Relaxed surfaces of O3Ag2Mg2 (R-3m)

Miller indices refer to the conventional cell with roughly a = 3.0 Å, c = 30.1 Å. A slab's termination, or an adsorbate's site, needn't be the most stable one. Unless it was free, the lattice is the bulk crystal's, which may come from another functional.

A (0001) slab (4 Ag, 4 Mg and 6 O atoms), relaxed in r2SCAN:
14
Lattice="3.0455 0 0 -1.5227 2.6375 0 0 0 31.9806" pbc="T T F"
Ag 0 0 7.215
O 0 1.758 8.761
Mg 1.523 0.879 9.841
O 0 0 11.064
Mg 0 1.758 12.275
O 1.523 0.879 13.372
Ag 0 0 14.917
Ag 0 1.758 17.063
O 1.523 0.879 18.609
Mg 0 0 19.706
O 0 1.758 20.916
Mg 1.523 0.879 22.139
O 0 0 23.22
Ag 0 1.758 24.765

A (10-17) slab (10 Ag, 10 Mg and 15 O atoms), relaxed in r2SCAN:
35
Lattice="3.0455 0 0 -1.5227 11.6265 0 0 0 23.8895" pbc="T T F"
O 1.523 3.157 7.147
Ag 0 1.446 7.226
Mg 0 4.557 7.435
O 1.523 6.042 7.508
Ag 0 10.667 7.527
Mg 0 7.509 7.641
O 1.523 8.925 7.654
Ag 1.523 2.729 9.502
O 0 4.52 9.47
Mg 1.523 5.921 9.641
O 0 7.43 9.72
Ag 0 0.408 9.822
Mg 1.523 8.935 9.778
O 0 10.304 9.985
O 1.523 5.931 11.703
Ag 0 4.168 11.779
Mg 0 7.346 11.852
O 1.523 8.834 11.945
Mg 0 10.323 12.037
Ag 1.523 1.874 12.11
O 0 0.111 12.186
O 0 7.365 13.905
Ag 1.523 5.634 14.068
Mg 1.523 8.734 14.112
Mg 0 0.121 14.248
O 0 10.239 14.17
O 1.523 1.523 14.419
Ag 0 3.313 14.388
O 1.523 8.743 16.235
Mg 0 10.16 16.248
O 0 0 16.382
Ag 0 7.002 16.362
Mg 1.523 1.485 16.454
O 0 2.885 16.742
Ag 1.523 4.596 16.664

A (1 0 -1 10) slab (12 Ag, 12 Mg and 18 O atoms), relaxed in r2SCAN:
42
Lattice="3.0455 0 0 0 13.2134 0 0 0 25.441" pbc="T T F"
Ag 0 2.7 7.198
O 1.523 1.009 7.524
Mg 0 12.866 7.751
O 1.523 11.409 7.867
O 1.523 8.534 7.967
Mg 0 9.949 8.035
Ag 0 6.862 8.273
Ag 1.523 4.594 8.985
O 0 2.886 9.532
Mg 1.523 1.459 9.605
O 0 13.179 9.812
O 0 10.264 10.05
Mg 1.523 11.678 9.986
Ag 1.523 8.508 10.354
Ag 0 6.295 11.04
O 1.523 4.639 11.503
Mg 0 3.241 11.566
O 1.523 1.749 11.733
Mg 0 0.255 11.915
O 1.523 12.054 12.01
Ag 0 10.338 12.381
Ag 1.523 8.14 13.06
O 0 6.424 13.431
Mg 1.523 5.009 13.526
O 0 3.515 13.708
O 0 0.626 13.938
Mg 1.523 2.023 13.875
Ag 1.523 12.183 14.401
Ag 0 9.97 15.087
O 1.523 8.214 15.391
Mg 0 6.8 15.455
O 1.523 5.299 15.629
Mg 0 3.806 15.836
O 1.523 2.378 15.909
Ag 0 0.67 16.456
Ag 1.523 11.616 17.168
Mg 1.523 8.529 17.406
O 0 9.944 17.474
O 0 7.069 17.574
Mg 1.523 5.612 17.69
O 0 4.256 17.917
Ag 1.523 2.564 18.243

A (10-14) slab (10 Ag, 10 Mg and 15 O atoms), relaxed in r2SCAN:
35
Lattice="3.0455 0 0 0 10.4723 0 0 0 26.7147" pbc="T T F"
Ag 0 3.575 7.249
O 1.523 5.223 7.416
Mg 0 6.444 8.051
O 1.523 7.842 8.453
Mg 0 9.214 8.893
O 1.523 0.085 9.186
Ag 0 1.786 9.404
Ag 1.523 4.146 9.656
O 0 5.904 10.022
Mg 1.523 7.236 10.504
O 0 8.692 10.901
Mg 1.523 10.145 11.279
O 0 0.986 11.729
Ag 1.523 2.715 12.005
Ag 0 5.042 12.181
O 1.523 6.803 12.511
Mg 0 8.147 12.962
O 1.523 9.587 13.357
Mg 0 0.554 13.753
O 1.523 1.898 14.203
Ag 0 3.659 14.534
Ag 1.523 5.986 14.71
O 0 7.715 14.986
Mg 1.523 9.028 15.436
O 0 0.009 15.814
Mg 1.523 1.465 16.211
O 0 2.797 16.693
Ag 1.523 4.555 17.058
Ag 0 6.915 17.31
O 1.523 8.616 17.529
Mg 0 9.959 17.821
O 1.523 0.859 18.262
Mg 0 2.257 18.664
O 1.523 3.478 19.298
Ag 0 5.126 19.465

A (1 0 -1 13) slab (12 Ag, 12 Mg and 18 O atoms), relaxed in r2SCAN:
42
Lattice="3.0455 0 0 -1.5227 15.0972 0 0 0 25.4114" pbc="T T F"
Ag 0 2.287 7.274
O 1.523 0.653 7.799
Mg 1.523 14.451 8.208
O 0 13.025 8.514
Ag 1.523 4.374 8.83
Mg 1.523 11.612 8.858
O 0 10.199 8.959
Ag 1.523 8.58 9.418
O 0 2.734 9.561
Mg 1.523 1.369 9.818
O 1.523 15.023 10.215
Ag 0 6.44 10.394
Mg 0 13.575 10.585
O 1.523 12.174 10.828
O 1.523 4.854 11.17
Ag 0 10.523 11.341
Mg 0 3.442 11.482
O 1.523 1.971 11.89
Ag 1.523 8.43 12.221
Mg 0 0.512 12.274
O 0 14.218 12.53
O 0 6.869 12.881
Mg 1.523 5.478 13.138
Ag 1.523 12.658 13.191
O 0 4.019 13.522
Mg 1.523 2.548 13.93
Ag 0 10.564 14.07
O 0 1.136 14.241
O 1.523 8.913 14.584
Mg 0 7.513 14.827
Ag 0 14.647 15.017
O 1.523 6.064 15.196
Mg 0 4.621 15.593
O 1.523 3.256 15.85
Ag 1.523 12.507 15.994
O 0 10.888 16.453
Ag 0 1.616 16.581
Mg 1.523 9.475 16.553
O 0 8.062 16.897
Mg 1.523 6.636 17.203
O 0 5.337 17.612
Ag 1.523 3.703 18.138

A (1 0 -1 16) slab (14 Ag, 14 Mg and 21 O atoms), relaxed in r2SCAN:
49
Lattice="3.0455 0 0 0 17.1805 0 0 0 26.7751" pbc="T T F"
Ag 0 2.002 7.34
O 1.523 0.417 8.003
Mg 0 16.345 8.528
Ag 1.523 4.212 8.722
O 1.523 14.955 8.965
Mg 0 13.585 9.439
O 0 2.634 9.572
O 1.523 12.187 9.671
Mg 1.523 1.309 9.951
Ag 0 6.413 10.114
Ag 0 10.635 10.291
O 0 17.096 10.48
O 1.523 4.859 10.985
Mg 1.523 15.697 10.98
O 0 14.328 11.348
Mg 0 3.522 11.421
Ag 1.523 8.616 11.469
O 1.523 2.102 11.966
Ag 1.523 12.754 12.026
O 0 7.126 12.398
Mg 0 0.699 12.479
Mg 1.523 5.744 12.838
O 1.523 16.517 12.862
Ag 0 10.774 13.104
O 0 4.319 13.388
Ag 0 15.044 13.671
Mg 1.523 2.893 13.937
O 1.523 9.301 13.914
Mg 0 7.939 14.296
O 0 1.511 14.377
Ag 1.523 13.064 14.749
O 1.523 6.536 14.809
Ag 1.523 0.022 15.306
Mg 0 5.116 15.354
O 0 11.491 15.428
O 1.523 3.779 15.79
Mg 1.523 10.121 15.795
O 0 8.722 16.295
Ag 0 15.183 16.484
Ag 0 2.224 16.661
Mg 1.523 7.329 16.824
O 1.523 13.631 17.104
O 0 6.004 17.203
Mg 0 12.234 17.336
O 1.523 10.863 17.81
Ag 1.523 4.426 18.053
Mg 0 9.474 18.248
O 1.523 8.221 18.772
Ag 0 6.636 19.435
